Relaxed crystal structures

Rb2Zn(SeO3)2 (R-3m), relaxed in r2SCAN+rVV10:
{"group": "R-3m", "cell": {"a": 5.545, "c": 19.251}, "sites": [["Rb", "6c", 0, 0, 0.1949], ["Zn", "3a", 0, 0, 0], ["Se", "6c", 0, 0, 0.3664], ["O", "18h", 0.1605, 0.8395, 0.596]]}

MgZn(CN2)2 (R-3m), relaxed in r2SCAN+rVV10:
{"group": "R-3m", "cell": {"a": 3.235, "c": 28.11}, "sites": [["Zn", "3a", 0, 0, 0], ["Mg", "3b", 0, 0, 0.5], ["C", "6c", 0, 0, 0.2504], ["N", "6c", 0, 0, 0.2069], ["N", "6c", 0, 0, 0.294]]}

ZnSi2O2N2 (R-3m), relaxed in r2SCAN+rVV10:
{"group": "R-3m", "cell": {"a": 2.929, "c": 28.437}, "sites": [["Zn", "3a", 0, 0, 0], ["O", "6c", 0, 0, 0.2922], ["Si", "6c", 0, 0, 0.2343], ["N", "6c", 0, 0, 0.1158]]}

ZnZr2N2Cl4 (R-3m), relaxed in r2SCAN+rVV10:
{"group": "R-3m", "cell": {"a": 3.59, "c": 44.98}, "sites": [["Zn", "3a", 0, 0, 0], ["Cl", "6c", 0, 0, 0.3035], ["Cl", "6c", 0, 0, 0.4306], ["Zr", "6c", 0, 0, 0.1374], ["N", "6c", 0, 0, 0.1857]]}

ZnSi4P4Br2 (R-3m), relaxed in r2SCAN+rVV10:
{"group": "R-3m", "cell": {"a": 3.552, "c": 65.545}, "sites": [["Zn", "3a", 0, 0, 0], ["Br", "6c", 0, 0, 0.3098], ["P", "6c", 0, 0, 0.075], ["Si", "6c", 0, 0, 0.2433], ["Si", "6c", 0, 0, 0.2073], ["P", "6c", 0, 0, 0.1411]]}

ZnSi4P4Br2 (R-3m), relaxed in r2SCAN:
{"group": "R-3m", "cell": {"a": 3.562, "c": 68.227}, "sites": [["Zn", "3a", 0, 0, 0], ["Br", "6c", 0, 0, 0.3107], ["P", "6c", 0, 0, 0.0765], ["Si", "6c", 0, 0, 0.2424], ["Si", "6c", 0, 0, 0.2077], ["P", "6c", 0, 0, 0.14]]}

ZnSi4P4Br2 (P-3m1), relaxed in r2SCAN+rVV10:
{"group": "P-3m1", "cell": {"a": 3.565, "c": 21.652}, "sites": [["Zn", "1a", 0, 0, 0], ["Br", "2d", "2/3", "1/3", 0.0709], ["P", "2c", 0, 0, 0.2267], ["Si", "2d", "1/3", "2/3", 0.2716], ["Si", "2d", "1/3", "2/3", 0.3793], ["P", "2d", "2/3", "1/3", 0.4242]]}

ZnSi4P4Br2 (Pm), relaxed in r2SCAN+rVV10:
{"group": "Pm", "cell": {"a": 6.206, "b": 3.58, "c": 10.708, "beta": 90.07}, "sites": [["P", "1a", 0, 0, 0], ["P", "1b", 0.5018, 0.5, -0.0018], ["Si", "1a", 0.3352, 0, 0.0883], ["Si", "1b", 0.8335, 0.5, 0.09], ["Si", "1a", 0.3432, 0, 0.3089], ["Si", "1b", 0.8263, 0.5, 0.3108], ["P", "1a", 0.0041, 0, 0.3954], ["P", "1b", 0.4992, 0.5, 0.4075], ["Zn", "1a", 0.0202, 0, 0.6233], ["Br", "1b", 0.8042, 0.5, 0.6975], ["Br", "1a", 0.3561, 0, 0.7065]]}
